Relaxed structures from a DFT study of the coincidence interface of Ir(111) with TiN(001)

They can include metastable forms and reference structures, such as a clean host or a free molecule. Learned potentials proposed many of the starting structures, and made any amorphous part.

A slab (Ir96N44Ti44), relaxed in r2SCAN with the first 38 atoms held:
184
Lattice="-2.7187 9.4178 0 -10.8748 0 0 0 0 33.3129" pbc="T T F"
N -4.241 0.839 15.202
N -5.937 3.401 15.162
N -7.63 5.966 15.206
N -11.837 6.86 15.297
N -13.565 9.403 15.303
N -8.371 1.734 15.414
N -5.197 7.61 15.443
N -9.362 8.602 15.39
Ti -2.211 0.412 15.544
Ti -6.285 1.342 15.457
Ti -10.405 1.964 15.503
N -1.811 2.457 15.499
Ti -3.92 2.896 15.462
Ti -7.947 3.894 15.463
N -10.057 4.355 15.482
Ti -12.258 4.905 15.53
N -3.48 5.05 15.455
Ti -5.59 5.459 15.457
Ti -9.642 6.406 15.529
Ti -3.13 7.414 15.53
Ti -7.311 8.134 15.534
Ti -11.399 8.884 15.501
Ir -3.888 4.589 17.529
Ir -7.954 2.192 17.557
Ir -2.466 2.212 17.577
Ir -9.377 4.56 17.595
Ir -5.248 6.966 17.579
Ir -9.305 9.245 17.598
Ir -5.199 2.216 17.809
Ir -6.604 4.586 17.809
Ir -7.972 6.931 17.817
Ir -6.56 9.272 17.835
Ir -10.713 6.916 17.871
Ir -2.501 6.92 17.933
Ir -12.049 9.262 17.933
Ir -3.856 9.263 17.885
Ir -10.679 2.202 17.96
Ir -12.031 4.557 17.967
Ir -5.606 8.603 6.447
Ir -4.139 1.544 6.505
Ir -1.399 1.578 6.479
Ir -2.78 3.912 6.469
Ir -4.217 6.263 6.462
Ir -2.89 8.624 6.537
Ir -9.596 1.531 6.608
Ir -10.956 3.877 6.585
Ir -5.469 3.916 6.608
Ir -12.406 6.258 6.6
Ir -6.905 6.296 6.6
Ir -8.289 8.626 6.614
Ir -6.83 1.541 7.072
Ir -8.292 3.863 7.124
Ir -9.669 6.248 7.121
Ir -11.057 8.615 7.075
Ti -1.759 2.648 8.618
Ti -3.441 5.114 8.589
Ti -5.11 7.602 8.586
Ti -0.096 0.141 8.713
Ti -4.079 0.703 8.698
Ti -5.792 3.398 8.911
Ti -7.516 6.008 8.943
Ti -12.006 6.839 8.932
N -6.244 1.248 9.013
Ti -8.566 1.725 8.978
Ti -10.276 4.237 8.986
Ti -9.259 8.547 8.95
N -11.539 9.004 9.027
N -8.016 3.861 9.084
N -9.733 6.412 9.083
N -2.087 0.402 9.204
N -3.784 3.005 9.225
N -5.48 5.54 9.245
N -3.103 7.21 9.24
N -7.164 8.055 9.239
N -10.604 2.205 9.271
N -1.403 4.697 9.273
Ti -2.08 0.416 11.128
N -4.169 0.835 11.148
Ti -6.302 1.281 11.1
N -8.411 1.707 11.139
Ti -3.749 2.929 11.139
N -5.904 3.399 11.127
Ti -8.054 3.858 11.101
N -7.632 5.969 11.148
Ti -9.75 6.415 11.103
N -9.373 8.554 11.126
Ti -11.491 8.952 11.14
Ti -10.549 2.107 11.244
N -10.14 4.289 11.217
Ti -1.381 4.74 11.232
Ti -5.481 5.52 11.165
N -11.869 6.842 11.16
Ti -3.108 7.318 11.172
Ti -7.232 8.12 11.158
N -2.726 9.413 11.174
N -1.739 2.542 11.316
N -3.443 5.109 11.314
N -5.154 7.682 11.283
N -6.301 1.268 13.246
Ti -5.924 3.382 13.231
Ti -4.196 0.793 13.282
Ti -8.397 1.691 13.26
N -3.819 2.971 13.325
N -8.032 3.837 13.255
N -5.538 5.547 13.321
Ti -7.66 6.02 13.27
N -9.742 6.428 13.28
Ti -11.826 6.878 13.301
N -7.275 8.114 13.322
Ti -9.368 8.583 13.252
N -11.471 8.992 13.288
Ti -2.713 9.4 13.323
N -2.1 0.391 13.363
N -10.506 2.145 13.391
Ti -1.72 2.549 13.435
Ti -10.134 4.258 13.366
N -12.219 4.683 13.407
Ti -3.44 5.132 13.383
N -3.085 7.258 13.366
Ti -5.184 7.684 13.359
Ir -6.638 1.395 19.929
Ir -8.009 3.751 19.944
Ir -3.896 1.445 20.001
Ir -5.252 3.782 19.977
Ir -2.559 3.761 20.031
Ir -9.36 6.105 20.024
Ir -6.61 6.123 19.992
Ir -3.922 6.129 20.003
Ir -7.989 8.469 20.009
Ir -5.258 8.493 20.036
Ir -9.334 1.424 20.093
Ir -1.19 1.41 20.081
Ir -10.687 3.77 20.114
Ir -12.052 6.11 20.131
Ir -10.699 8.485 20.073
Ir -2.536 8.462 20.123
Ir -5.263 0.632 22.211
Ir -6.621 2.98 22.206
Ir -3.915 2.985 22.237
Ir -7.974 5.334 22.219
Ir -5.269 5.336 22.225
Ir -9.331 7.692 22.25
Ir -6.623 7.695 22.223
Ir -10.696 0.632 22.278
Ir -7.968 0.63 22.259
Ir -2.558 0.63 22.256
Ir -9.322 2.984 22.282
Ir -1.19 2.984 22.266
Ir -10.684 5.337 22.295
Ir -2.562 5.334 22.265
Ir -12.046 7.693 22.29
Ir -3.921 7.688 22.264
Ir -2.553 2.2 24.448
Ir -5.272 6.901 24.448
Ir -10.701 2.207 24.471
Ir -7.967 2.202 24.459
Ir -5.267 2.202 24.451
Ir -6.618 4.547 24.455
Ir -12.066 4.556 24.473
Ir -9.326 4.555 24.467
Ir -3.915 4.55 24.452
Ir -10.691 6.91 24.479
Ir -7.975 6.898 24.46
Ir -2.546 6.904 24.466
Ir -12.055 9.271 24.471
Ir -9.329 9.261 24.452
Ir -6.629 9.261 24.451
Ir -3.907 9.26 24.457
Ir -9.337 1.421 26.634
Ir -6.62 1.407 26.63
Ir -3.907 1.414 26.624
Ir -1.189 1.413 26.625
Ir -10.699 3.775 26.636
Ir -7.98 3.766 26.638
Ir -5.26 3.767 26.633
Ir -2.551 3.766 26.633
Ir -12.059 6.126 26.64
Ir -9.34 6.122 26.642
Ir -6.618 6.116 26.63
Ir -3.909 6.125 26.63
Ir -10.697 8.483 26.637
Ir -7.977 8.472 26.628
Ir -5.27 8.479 26.623
Ir -2.546 8.478 26.628
